Relaxed crystal structures

SrPtAl4Si2 (P4/mmm), relaxed in r2SCAN:
{"group": "P4/mmm", "cell": {"a": 4.274, "c": 8.135}, "sites": [["Sr", "1b", 0, 0, 0.5], ["Pt", "1a", 0, 0, 0], ["Al", "4i", 0, 0.5, 0.169], ["Si", "2h", 0.5, 0.5, 0.3546]]}

TaAlSi (Cmcm), relaxed in r2SCAN:
{"group": "Cmcm", "cell": {"a": 3.665, "b": 13.687, "c": 3.649}, "sites": [["Ta", "4c", 0, 0.0946, 0.25], ["Al", "4c", 0, 0.7497, 0.25], ["Si", "4c", 0, 0.4378, 0.25]]}

RuBe2Si (P4/mmm), relaxed in PBEsol:
{"group": "P4/mmm", "cell": {"a": 2.985, "c": 4.755}, "sites": [["Ru", "1a", 0, 0, 0], ["Si", "1b", 0, 0, 0.5], ["Be", "2h", 0.5, 0.5, 0.2358]]}

Li2PtSi (P4/mmm), relaxed in PBEsol:
{"group": "P4/mmm", "cell": {"a": 3.241, "c": 4.956}, "sites": [["Pt", "1a", 0, 0, 0], ["Si", "1b", 0, 0, 0.5], ["Li", "2h", 0.5, 0.5, 0.2393]]}

MoBeSi (Fdd2), relaxed in PBEsol:
{"group": "Fdd2", "cell": {"a": 4.643, "b": 8.243, "c": 7.64}, "sites": [["Mo", "8a", 0, 0, 0], ["Si", "8a", 0, 0, 0.3494], ["Be", "8a", 0, 0, 0.6634]]}

MgNb2Si2 (P4/mbm), relaxed in r2SCAN:
{"group": "P4/mbm", "cell": {"a": 6.791, "c": 3.472}, "sites": [["Mg", "2a", 0, 0, 0], ["Nb", "4h", 0.1648, 0.6648, 0.5], ["Si", "4g", 0.3729, 0.8729, 0]]}
